Relaxed structures from a DFT study of a neutral Bi atom on Si's site in Cl-covered Si(001)-2×1

They can include metastable forms and reference structures, such as a clean host or a free molecule. Learned potentials proposed many of the starting structures, and made any amorphous part.

A slab (BiCl16H32Si223, net moment 1 μB), relaxed in r2SCAN+rVV10 with the first 64 atoms held:
272
Lattice="15.3748 0 0 0 15.3748 0 0 0 32.5" pbc="T T F"
H 1.133 1.922 6
H 2.711 1.922 6
H 4.977 1.922 6
H 6.554 1.922 6
H 8.82 1.922 6
H 10.398 1.922 6
H 12.664 1.922 6
H 14.242 1.922 6
H 1.133 5.766 6
H 2.711 5.766 6
H 4.977 5.766 6
H 6.554 5.766 6
H 8.82 5.766 6
H 10.398 5.766 6
H 12.664 5.766 6
H 14.242 5.766 6
H 1.133 9.609 6
H 2.711 9.609 6
H 4.977 9.609 6
H 6.554 9.609 6
H 8.82 9.609 6
H 10.398 9.609 6
H 12.664 9.609 6
H 14.242 9.609 6
H 1.133 13.453 6
H 2.711 13.453 6
H 4.977 13.453 6
H 6.554 13.453 6
H 8.82 13.453 6
H 10.398 13.453 6
H 12.664 13.453 6
H 14.242 13.453 6
Si 0 1.922 6.968
Si 3.844 1.922 6.968
Si 7.687 1.922 6.968
Si 11.531 1.922 6.968
Si 0 5.766 6.968
Si 3.844 5.766 6.968
Si 7.687 5.766 6.968
Si 11.531 5.766 6.968
Si 0 9.609 6.968
Si 3.844 9.609 6.968
Si 7.687 9.609 6.968
Si 11.531 9.609 6.968
Si 0 13.453 6.968
Si 3.844 13.453 6.968
Si 7.687 13.453 6.968
Si 11.531 13.453 6.968
Si 0 0 8.327
Si 3.844 0 8.327
Si 7.687 0 8.327
Si 11.531 0 8.327
Si 0 3.844 8.327
Si 3.844 3.844 8.327
Si 7.687 3.844 8.327
Si 11.531 3.844 8.327
Si 0 7.687 8.327
Si 3.844 7.687 8.327
Si 7.687 7.687 8.327
Si 11.531 7.687 8.327
Si 0 11.531 8.327
Si 3.844 11.531 8.327
Si 7.687 11.531 8.327
Si 11.531 11.531 8.327
Si 1.922 0 9.682
Si 5.766 0 9.687
Si 9.609 0 9.681
Si 13.453 0 9.687
Si 1.922 3.844 9.681
Si 5.766 3.844 9.687
Si 9.609 3.844 9.681
Si 13.453 3.844 9.687
Si 1.922 7.687 9.681
Si 5.766 7.687 9.687
Si 9.609 7.687 9.681
Si 13.453 7.687 9.687
Si 1.922 11.531 9.681
Si 5.766 11.531 9.687
Si 9.609 11.531 9.681
Si 13.453 11.531 9.687
Si 1.922 1.922 11.037
Si 5.766 1.922 11.048
Si 9.609 1.922 11.037
Si 13.452 1.923 11.047
Si 1.922 5.766 11.037
Si 5.766 5.766 11.048
Si 9.609 5.766 11.037
Si 13.453 5.766 11.048
Si 1.922 9.609 11.037
Si 5.766 9.609 11.048
Si 9.609 9.609 11.037
Si 13.453 9.609 11.048
Si 1.922 13.453 11.038
Si 5.766 13.453 11.048
Si 9.609 13.453 11.037
Si 13.452 13.452 11.047
Si 0.005 1.923 12.4
Si 3.838 1.922 12.401
Si 7.694 1.922 12.402
Si 11.525 1.923 12.401
Si 0.006 5.766 12.401
Si 3.837 5.766 12.402
Si 7.694 5.766 12.402
Si 11.525 5.766 12.401
Si 0.006 9.608 12.401
Si 3.837 9.609 12.402
Si 7.694 9.609 12.402
Si 11.525 9.609 12.401
Si 0.005 13.452 12.4
Si 3.838 13.453 12.402
Si 7.694 13.452 12.402
Si 11.525 13.453 12.401
Si 0.008 0 13.757
Si 3.836 0 13.76
Si 7.699 0 13.761
Si 11.522 0.001 13.759
Si 0.009 3.844 13.76
Si 3.834 3.844 13.761
Si 7.698 3.844 13.761
Si 11.521 3.845 13.76
Si 0.009 7.687 13.76
Si 3.834 7.688 13.761
Si 7.698 7.687 13.761
Si 11.521 7.688 13.76
Si 0.009 11.53 13.76
Si 3.834 11.531 13.761
Si 7.698 11.53 13.761
Si 11.521 11.531 13.76
Si 1.92 0 15.134
Si 5.768 0 15.1
Si 9.612 0 15.14
Si 13.452 0 15.097
Si 1.92 3.845 15.139
Si 5.766 3.844 15.099
Si 9.61 3.844 15.141
Si 13.452 3.845 15.099
Si 1.921 7.687 15.139
Si 5.766 7.687 15.1
Si 9.61 7.687 15.141
Si 13.452 7.687 15.1
Si 1.92 11.53 15.139
Si 5.766 11.531 15.099
Si 9.61 11.53 15.141
Si 13.452 11.53 15.099
Si 13.452 1.922 16.448
Si 13.452 13.453 16.448
Si 1.919 1.92 16.502
Si 5.768 1.923 16.451
Si 9.612 1.922 16.508
Si 1.92 5.767 16.508
Si 5.766 5.765 16.451
Si 9.61 5.766 16.51
Si 13.451 5.766 16.451
Si 1.92 9.608 16.508
Si 5.766 9.609 16.45
Si 9.61 9.609 16.51
Si 13.451 9.609 16.451
Si 1.919 13.455 16.501
Si 5.768 13.452 16.45
Si 9.612 13.453 16.507
Si 3.87 1.92 17.83
Si 7.661 1.923 17.838
Si 11.563 1.923 17.84
Si 15.343 1.92 17.835
Si 3.873 5.766 17.837
Si 7.657 5.765 17.839
Si 11.562 5.766 17.843
Si 15.342 5.766 17.839
Si 3.873 9.609 17.837
Si 7.657 9.61 17.839
Si 11.561 9.608 17.843
Si 15.342 9.608 17.839
Si 3.87 13.456 17.829
Si 7.661 13.452 17.838
Si 11.564 13.451 17.839
Si 15.343 13.455 17.834
Si 3.884 0 19.191
Si 7.644 0 19.197
Si 11.578 0 19.196
Si 15.329 0 19.196
Si 3.882 3.839 19.189
Si 7.651 3.844 19.2
Si 11.578 3.844 19.203
Si 15.329 3.841 19.193
Si 3.887 7.687 19.198
Si 7.642 7.687 19.198
Si 11.574 7.687 19.206
Si 15.325 7.687 19.2
Si 3.881 11.536 19.188
Si 7.65 11.531 19.199
Si 11.579 11.531 19.202
Si 15.329 11.533 19.193
Si 1.921 0 20.461
Si 9.612 0 20.461
Si 1.918 3.842 20.46
Si 9.614 3.852 20.476
Si 1.918 7.687 20.462
Si 9.604 7.687 20.47
Si 1.918 11.533 20.46
Si 9.614 11.523 20.475
Si 5.761 0 20.638
Si 13.453 0 20.646
Si 5.762 3.832 20.63
Si 13.458 3.843 20.648
Si 5.767 7.687 20.646
Si 5.761 11.545 20.628
Si 13.458 11.532 20.648
Si 13.451 7.687 20.656
Si 1.92 1.921 21.789
Si 9.611 1.92 21.792
Si 1.914 5.764 21.788
Si 9.608 5.78 21.812
Si 1.913 9.611 21.788
Si 9.61 9.594 21.809
Si 1.92 13.453 21.789
Si 9.611 13.454 21.792
Si 5.761 1.917 22.034
Si 13.454 1.921 22.04
Si 5.755 5.749 22.019
Si 13.457 5.762 22.047
Si 5.753 9.627 22.016
Si 13.457 9.613 22.047
Si 5.761 13.458 22.034
Si 13.454 13.453 22.04
Si 7.762 5.667 23.248
Si 7.761 9.713 23.24
Si 0.097 1.921 23.28
Si 3.745 1.921 23.278
Si 7.78 1.894 23.272
Si 11.436 1.92 23.282
Si 0.101 5.772 23.296
Si 3.747 5.754 23.262
Si 11.438 5.76 23.291
Si 0.101 9.603 23.296
Si 3.746 9.621 23.262
Si 11.437 9.614 23.291
Si 0.097 13.454 23.28
Si 3.745 13.454 23.278
Si 7.779 13.482 23.273
Si 11.436 13.454 23.282
Si 0.714 0 24.495
Si 3.13 0 24.494
Si 8.404 0.001 24.497
Si 10.819 0 24.497
Si 0.713 3.841 24.497
Si 3.129 3.842 24.494
Si 8.391 3.795 24.485
Si 10.807 3.835 24.5
Si 0.76 7.688 24.514
Si 3.178 7.687 24.468
Si 0.713 11.534 24.497
Si 3.13 11.533 24.494
Si 10.807 11.539 24.499
Si 8.391 11.58 24.483
Si 10.988 7.687 24.557
Bi 8.267 7.69 25.043
Cl 0.008 0 26.428
Cl 3.839 -0.001 26.425
Cl 11.528 0 26.429
Cl 0 3.838 26.427
Cl 3.834 3.849 26.426
Cl 11.492 3.848 26.439
Cl 7.665 3.877 26.408
Cl 3.997 7.687 26.359
Cl 11.974 7.688 26.357
Cl 0 11.536 26.427
Cl 3.837 11.523 26.425
Cl 7.665 11.486 26.407
Cl 11.491 11.526 26.439
Cl 7.692 15.373 26.427
Cl 0.171 7.687 26.484
Cl 8.235 7.642 27.617

A slab (BiCl16H32Si223, net moment 1 μB), relaxed in r2SCAN+rVV10 with the first 64 atoms held:
272
Lattice="15.3748 0 0 0 15.3748 0 0 0 32.5" pbc="T T F"
H 1.133 1.922 6
H 2.711 1.922 6
H 4.977 1.922 6
H 6.554 1.922 6
H 8.82 1.922 6
H 10.398 1.922 6
H 12.664 1.922 6
H 14.242 1.922 6
H 1.133 5.766 6
H 2.711 5.766 6
H 4.977 5.766 6
H 6.554 5.766 6
H 8.82 5.766 6
H 10.398 5.766 6
H 12.664 5.766 6
H 14.242 5.766 6
H 1.133 9.609 6
H 2.711 9.609 6
H 4.977 9.609 6
H 6.554 9.609 6
H 8.82 9.609 6
H 10.398 9.609 6
H 12.664 9.609 6
H 14.242 9.609 6
H 1.133 13.453 6
H 2.711 13.453 6
H 4.977 13.453 6
H 6.554 13.453 6
H 8.82 13.453 6
H 10.398 13.453 6
H 12.664 13.453 6
H 14.242 13.453 6
Si 0 1.922 6.968
Si 3.844 1.922 6.968
Si 7.687 1.922 6.968
Si 11.531 1.922 6.968
Si 0 5.766 6.968
Si 3.844 5.766 6.968
Si 7.687 5.766 6.968
Si 11.531 5.766 6.968
Si 0 9.609 6.968
Si 3.844 9.609 6.968
Si 7.687 9.609 6.968
Si 11.531 9.609 6.968
Si 0 13.453 6.968
Si 3.844 13.453 6.968
Si 7.687 13.453 6.968
Si 11.531 13.453 6.968
Si 0 0 8.327
Si 3.844 0 8.327
Si 7.687 0 8.327
Si 11.531 0 8.327
Si 0 3.844 8.327
Si 3.844 3.844 8.327
Si 7.687 3.844 8.327
Si 11.531 3.844 8.327
Si 0 7.687 8.327
Si 3.844 7.687 8.327
Si 7.687 7.687 8.327
Si 11.531 7.687 8.327
Si 0 11.531 8.327
Si 3.844 11.531 8.327
Si 7.687 11.531 8.327
Si 11.531 11.531 8.327
Si 1.922 0 9.682
Si 5.766 0 9.687
Si 9.609 0 9.681
Si 13.452 0.001 9.686
Si 1.922 3.844 9.682
Si 5.766 3.844 9.687
Si 9.609 3.844 9.681
Si 13.453 3.844 9.687
Si 1.922 7.688 9.682
Si 5.766 7.687 9.687
Si 9.609 7.687 9.681
Si 13.453 7.688 9.687
Si 1.922 11.531 9.682
Si 5.766 11.531 9.687
Si 9.609 11.531 9.681
Si 13.452 11.53 9.686
Si 1.922 1.922 11.039
Si 5.767 1.922 11.048
Si 9.609 1.922 11.038
Si 13.453 1.922 11.048
Si 1.922 5.766 11.038
Si 5.766 5.766 11.048
Si 9.609 5.765 11.037
Si 13.452 5.766 11.047
Si 1.922 9.609 11.039
Si 5.767 9.609 11.048
Si 9.609 9.609 11.038
Si 13.453 9.609 11.048
Si 1.921 13.453 11.039
Si 5.767 13.453 11.047
Si 9.608 13.453 11.037
Si 13.45 13.453 11.044
Si 0.006 1.922 12.402
Si 3.84 1.922 12.402
Si 7.695 1.922 12.403
Si 11.525 1.922 12.401
Si 0.005 5.765 12.4
Si 3.839 5.766 12.401
Si 7.694 5.765 12.402
Si 11.525 5.766 12.401
Si 0.005 9.609 12.402
Si 3.84 9.609 12.401
Si 7.695 9.609 12.403
Si 11.525 9.609 12.401
Si 0 13.453 12.396
Si 3.84 13.453 12.401
Si 7.694 13.453 12.402
Si 11.524 13.453 12.399
Si 3.839 0 13.76
Si 7.699 0 13.762
Si 11.521 0 13.759
Si 0.007 3.845 13.761
Si 3.836 3.844 13.761
Si 7.699 3.844 13.762
Si 11.521 3.844 13.761
Si 0.007 7.686 13.761
Si 3.836 7.687 13.761
Si 7.699 7.686 13.762
Si 11.521 7.687 13.761
Si 0.005 11.534 13.757
Si 3.839 11.531 13.76
Si 7.699 11.531 13.762
Si 11.52 11.532 13.759
Si 0.005 15.372 13.758
Si 5.77 0 15.103
Si 9.611 0 15.142
Si 13.449 0 15.1
Si 1.922 3.844 15.136
Si 5.768 3.844 15.102
Si 9.611 3.844 15.142
Si 13.45 3.846 15.102
Si 1.921 7.687 15.136
Si 5.768 7.687 15.102
Si 9.611 7.687 15.142
Si 13.45 7.685 15.102
Si 1.921 11.536 15.129
Si 5.77 11.531 15.103
Si 9.611 11.531 15.142
Si 13.449 11.53 15.1
Si 1.921 15.369 15.129
Si 13.455 13.453 16.449
Si 1.913 1.915 16.491
Si 5.768 1.923 16.453
Si 9.612 1.922 16.509
Si 13.445 1.923 16.451
Si 1.922 5.766 16.504
Si 5.768 5.766 16.454
Si 9.612 5.765 16.512
Si 13.447 5.765 16.457
Si 1.912 9.616 16.491
Si 5.768 9.609 16.454
Si 9.611 9.609 16.509
Si 13.445 9.607 16.451
Si 1.936 13.453 16.502
Si 5.776 13.453 16.457
Si 9.615 13.453 16.51
Si 3.86 1.91 17.819
Si 7.664 1.922 17.843
Si 11.557 1.93 17.849
Si 15.341 1.919 17.828
Si 3.874 5.766 17.838
Si 7.66 5.765 17.843
Si 15.344 5.765 17.835
Si 3.859 9.623 17.818
Si 7.664 9.609 17.843
Si 11.557 9.601 17.849
Si 15.341 9.611 17.829
Si 3.887 13.453 17.845
Si 7.669 13.453 17.848
Si 11.567 13.453 17.841
Si 15.357 13.453 17.823
Si 11.557 5.765 17.854
Si 3.902 0.005 19.201
Si 7.66 0.004 19.207
Si 11.587 0.003 19.199
Si 3.865 3.826 19.174
Si 7.653 3.845 19.202
Si 11.56 3.848 19.222
Si 15.317 3.839 19.188
Si 3.864 7.707 19.173
Si 7.652 7.686 19.201
Si 11.559 7.682 19.223
Si 15.317 7.691 19.188
Si 3.902 11.527 19.2
Si 7.66 11.527 19.207
Si 11.587 11.528 19.199
Si 15.346 11.535 19.183
Si 15.346 15.369 19.183
Si 9.628 0.007 20.475
Si 1.904 3.837 20.453
Si 9.596 3.852 20.511
Si 1.904 7.694 20.453
Si 9.595 7.678 20.512
Si 1.932 11.533 20.459
Si 9.628 11.523 20.475
Si 1.931 15.373 20.459
Si 5.746 3.805 20.599
Si 5.746 7.727 20.598
Si 13.476 11.538 20.63
Si 13.476 15.367 20.63
Si 5.783 0.007 20.654
Si 13.451 3.847 20.652
Si 13.45 7.684 20.652
Si 5.783 11.525 20.653
Si 1.929 1.92 21.786
Si 9.637 1.922 21.822
Si 1.842 5.765 21.767
Si 1.929 9.611 21.785
Si 9.636 9.609 21.822
Si 1.938 13.453 21.789
Si 9.636 13.452 21.789
Si 5.559 5.768 21.852
Si 9.603 5.764 21.865
Si 13.485 1.908 22.02
Si 13.485 9.623 22.021
Si 5.777 13.453 22.036
Si 13.476 13.453 22.029
Si 5.791 1.93 22.06
Si 13.433 5.765 22.055
Si 5.789 9.603 22.059
Si 3.666 5.765 23.216
Si 0.113 1.919 23.284
Si 3.757 1.917 23.27
Si 7.821 1.866 23.318
Si 11.49 1.898 23.279
Si 0.065 5.766 23.305
Si 11.435 5.764 23.332
Si 0.112 9.612 23.283
Si 3.757 9.614 23.271
Si 11.489 9.632 23.279
Si 7.819 9.665 23.317
Si 0.113 13.453 23.277
Si 3.763 13.453 23.282
Si 7.803 13.453 23.258
Si 11.466 13.452 23.276
Bi 7.574 5.764 23.664
Si 3.143 0.001 24.494
Si 0.728 3.841 24.502
Si 3.142 3.845 24.462
Si 10.966 3.79 24.549
Si 0.727 7.69 24.502
Si 3.141 7.685 24.462
Si 10.963 7.74 24.548
Si 0.727 11.534 24.495
Si 3.143 11.53 24.494
Si 10.845 11.542 24.497
Si 8.433 11.581 24.494
Si 8.435 15.325 24.494
Si 0.727 15.372 24.495
Si 10.847 15.363 24.496
Si 8.615 3.533 24.741
Si 8.612 7.996 24.737
Cl 3.853 0.014 26.426
Cl 11.806 3.83 26.426
Cl 3.932 3.881 26.366
Cl 3.929 7.649 26.366
Cl 11.8 7.701 26.426
Cl 0.019 11.535 26.428
Cl 3.853 11.518 26.427
Cl 11.542 11.535 26.434
Cl 7.711 11.608 26.422
Cl 7.712 15.295 26.422
Cl 0.019 15.37 26.428
Cl 11.543 15.37 26.434
Cl 0.096 3.831 26.461
Cl 0.093 7.7 26.46
Cl 7.983 3.525 26.694
Cl 7.979 8 26.691

A slab (BiCl16H32Si223, net moment 1 μB), relaxed in r2SCAN+rVV10 with the first 64 atoms held:
272
Lattice="15.3748 0 0 0 15.3748 0 0 0 32.5" pbc="T T F"
H 1.133 1.922 6
H 2.711 1.922 6
H 4.977 1.922 6
H 6.554 1.922 6
H 8.82 1.922 6
H 10.398 1.922 6
H 12.664 1.922 6
H 14.242 1.922 6
H 1.133 5.766 6
H 2.711 5.766 6
H 4.977 5.766 6
H 6.554 5.766 6
H 8.82 5.766 6
H 10.398 5.766 6
H 12.664 5.766 6
H 14.242 5.766 6
H 1.133 9.609 6
H 2.711 9.609 6
H 4.977 9.609 6
H 6.554 9.609 6
H 8.82 9.609 6
H 10.398 9.609 6
H 12.664 9.609 6
H 14.242 9.609 6
H 1.133 13.453 6
H 2.711 13.453 6
H 4.977 13.453 6
H 6.554 13.453 6
H 8.82 13.453 6
H 10.398 13.453 6
H 12.664 13.453 6
H 14.242 13.453 6
Si 0 1.922 6.968
Si 3.844 1.922 6.968
Si 7.687 1.922 6.968
Si 11.531 1.922 6.968
Si 0 5.766 6.968
Si 3.844 5.766 6.968
Si 7.687 5.766 6.968
Si 11.531 5.766 6.968
Si 0 9.609 6.968
Si 3.844 9.609 6.968
Si 7.687 9.609 6.968
Si 11.531 9.609 6.968
Si 0 13.453 6.968
Si 3.844 13.453 6.968
Si 7.687 13.453 6.968
Si 11.531 13.453 6.968
Si 0 0 8.327
Si 3.844 0 8.327
Si 7.687 0 8.327
Si 11.531 0 8.327
Si 0 3.844 8.327
Si 3.844 3.844 8.327
Si 7.687 3.844 8.327
Si 11.531 3.844 8.327
Si 0 7.687 8.327
Si 3.844 7.687 8.327
Si 7.687 7.687 8.327
Si 11.531 7.687 8.327
Si 0 11.531 8.327
Si 3.844 11.531 8.327
Si 7.687 11.531 8.327
Si 11.531 11.531 8.327
Si 1.922 0 9.682
Si 5.766 0 9.687
Si 9.609 0 9.682
Si 13.453 0.002 9.684
Si 1.922 3.844 9.682
Si 5.765 3.844 9.687
Si 9.609 3.844 9.682
Si 13.453 3.844 9.686
Si 1.922 7.688 9.682
Si 5.766 7.687 9.687
Si 9.609 7.688 9.682
Si 13.453 7.687 9.686
Si 1.922 11.531 9.682
Si 5.766 11.531 9.687
Si 9.609 11.531 9.682
Si 13.453 11.529 9.684
Si 1.922 1.922 11.039
Si 5.766 1.922 11.048
Si 9.61 1.922 11.039
Si 13.453 1.922 11.047
Si 1.921 5.766 11.039
Si 5.766 5.766 11.048
Si 9.61 5.765 11.039
Si 13.453 5.766 11.046
Si 1.921 9.609 11.039
Si 5.766 9.609 11.048
Si 9.61 9.609 11.039
Si 13.453 9.609 11.047
Si 1.922 13.453 11.038
Si 5.766 13.453 11.046
Si 9.61 13.453 11.038
Si 13.453 13.453 11.039
Si 0.005 1.922 12.403
Si 3.838 1.922 12.403
Si 7.693 1.922 12.403
Si 11.527 1.922 12.403
Si 0.005 5.766 12.402
Si 3.838 5.765 12.403
Si 7.693 5.766 12.403
Si 11.527 5.765 12.402
Si 0.005 9.609 12.402
Si 3.838 9.609 12.403
Si 7.693 9.609 12.403
Si 11.526 9.609 12.403
Si 0.001 13.453 12.395
Si 3.839 13.453 12.401
Si 7.692 13.453 12.401
Si 11.53 13.453 12.395
Si 3.835 -0.001 13.761
Si 7.695 0 13.761
Si 0.008 3.845 13.762
Si 3.835 3.844 13.762
Si 7.697 3.844 13.762
Si 11.524 3.844 13.762
Si 0.007 7.687 13.762
Si 3.834 7.687 13.762
Si 7.696 7.687 13.762
Si 11.523 7.686 13.762
Si 0.004 11.535 13.756
Si 3.836 11.531 13.761
Si 7.696 11.532 13.761
Si 11.527 11.535 13.757
Si 0.004 15.371 13.757
Si 11.527 15.371 13.757
Si 13.453 0 15.104
Si 1.921 3.844 15.138
Si 5.766 3.843 15.102
Si 9.611 3.843 15.138
Si 13.453 3.845 15.105
Si 1.92 7.688 15.138
Si 5.765 7.688 15.102
Si 9.611 7.687 15.138
Si 13.453 7.686 15.104
Si 1.917 11.538 15.129
Si 5.766 11.533 15.105
Si 9.614 11.538 15.13
Si 13.453 11.531 15.104
Si 1.917 15.368 15.13
Si 5.765 15.373 15.105
Si 9.614 15.368 15.129
Si 1.91 1.913 16.492
Si 5.766 1.922 16.455
Si 9.622 1.912 16.492
Si 13.453 1.924 16.457
Si 1.921 5.766 16.508
Si 5.766 5.765 16.455
Si 9.611 5.765 16.508
Si 13.453 5.766 16.458
Si 1.91 9.619 16.492
Si 5.765 9.609 16.455
Si 9.621 9.618 16.492
Si 13.453 9.608 16.457
Si 1.925 13.453 16.507
Si 5.766 13.453 16.462
Si 9.607 13.453 16.506
Si 13.453 13.453 16.455
Si 3.857 1.906 17.822
Si 7.675 1.903 17.822
Si 11.56 1.923 17.842
Si 15.346 1.922 17.842
Si 3.872 5.767 17.842
Si 7.66 5.764 17.842
Si 11.558 5.766 17.846
Si 15.348 5.765 17.846
Si 3.857 9.628 17.822
Si 7.674 9.625 17.822
Si 11.56 9.609 17.842
Si 15.346 9.608 17.842
Si 11.555 13.455 17.838
Si 15.351 13.451 17.838
Si 3.871 13.455 17.85
Si 7.66 13.451 17.85
Si 3.886 0.004 19.21
Si 7.647 0.001 19.21
Si 11.572 0 19.198
Si 3.851 3.825 19.172
Si 7.682 3.821 19.17
Si 11.573 3.845 19.207
Si 15.333 3.844 19.207
Si 3.849 7.71 19.17
Si 7.68 7.706 19.172
Si 11.573 7.687 19.207
Si 15.333 7.686 19.207
Si 3.884 11.53 19.21
Si 7.645 11.527 19.21
Si 11.57 11.534 19.197
Si 15.334 11.531 19.198
Si 15.336 15.372 19.197
Si 1.92 0.002 20.476
Si 9.613 0.002 20.477
Si 5.768 3.625 20.506
Si 1.916 3.844 20.491
Si 9.614 3.844 20.49
Si 1.917 7.687 20.49
Si 9.615 7.687 20.491
Si 5.763 7.906 20.506
Si 1.918 11.529 20.477
Si 9.611 11.529 20.476
Si 13.453 11.539 20.633
Si 13.453 15.367 20.633
Si 13.454 3.843 20.652
Si 13.452 7.689 20.652
Si 5.765 11.543 20.66
Si 5.766 15.363 20.66
Si 1.915 1.921 21.816
Si 9.617 1.921 21.816
Si 1.873 5.766 21.824
Si 9.658 5.765 21.825
Si 1.914 9.61 21.816
Si 9.616 9.61 21.816
Si 1.919 13.453 21.8
Si 9.612 13.453 21.8
Si 13.454 1.906 22.022
Si 13.453 5.766 22.048
Si 13.452 9.625 22.022
Si 13.453 13.453 22.034
Si 5.767 1.882 22.079
Bi 5.766 5.766 22.103
Si 5.764 9.649 22.079
Si 5.766 13.453 22.052
Si 0.074 1.907 23.288
Si 3.734 1.922 23.314
Si 7.799 1.925 23.317
Si 11.46 1.904 23.287
Si 0.065 5.766 23.319
Si 11.466 5.765 23.319
Si 0.071 9.627 23.287
Si 3.732 9.606 23.317
Si 7.797 9.609 23.314
Si 11.458 9.624 23.288
Si 0.09 13.454 23.284
Si 3.744 13.452 23.287
Si 7.787 13.454 23.287
Si 11.441 13.452 23.284
Si 3.513 5.766 23.487
Si 8.019 5.765 23.487
Si 0.639 3.817 24.533
Si 10.897 3.816 24.533
Si 0.635 7.715 24.533
Si 10.892 7.714 24.533
Si 0.702 11.541 24.506
Si 3.117 11.542 24.509
Si 8.412 11.543 24.509
Si 10.827 11.539 24.506
Si 0.704 15.367 24.506
Si 3.119 15.363 24.509
Si 8.414 15.364 24.509
Si 10.829 15.365 24.506
Si 3.042 3.777 24.602
Si 8.493 3.779 24.604
Si 3.038 7.752 24.604
Si 8.489 7.754 24.602
Cl 3.822 11.55 26.444
Cl 7.704 11.549 26.443
Cl 11.534 11.535 26.44
Cl 15.368 11.537 26.439
Cl 3.827 15.358 26.443
Cl 7.708 15.356 26.444
Cl 11.538 15.369 26.439
Cl 15.372 15.371 26.44
Cl 3.749 3.773 26.532
Cl 7.787 3.772 26.535
Cl 11.633 3.827 26.454
Cl 15.278 3.829 26.455
Cl 11.626 7.703 26.455
Cl 15.274 7.705 26.454
Cl 3.744 7.76 26.535
Cl 7.781 7.757 26.532
